Relaxed crystal structures

Cu5Sn (C2/m), relaxed in r2SCAN:
{"group": "C2/m", "cell": {"a": 8.319, "b": 3.724, "c": 5.357, "beta": 108.36}, "sites": [["Cu", "2a", 0, 0, 0], ["Cu", "4i", 0.3286, 0, 0.1509], ["Cu", "4i", 0.334, 0, 0.6858], ["Sn", "2c", 0, 0, 0.5]]}

Cu5Ge (R32), relaxed in PBEsol:
{"group": "R32", "cell": {"a": 4.444, "c": 12.493}, "sites": [["Cu", "6c", 0, 0, 0.1672], ["Cu", "9d", 0.3314, 0, 0], ["Ge", "3b", 0, 0, 0.5]]}

TiCu5 (P-62m), relaxed in r2SCAN:
{"group": "P-62m", "cell": {"a": 4.445, "c": 4.28}, "sites": [["Ti", "1a", 0, 0, 0], ["Cu", "2c", "1/3", "2/3", 0], ["Cu", "3g", 0.3439, 0, 0.5]]}

Cu5Si (P-62m), relaxed in r2SCAN:
{"group": "P-62m", "cell": {"a": 4.397, "c": 4.113}, "sites": [["Cu", "2c", "1/3", "2/3", 0], ["Cu", "3g", 0.3263, 0, 0.5], ["Si", "1a", 0, 0, 0]]}
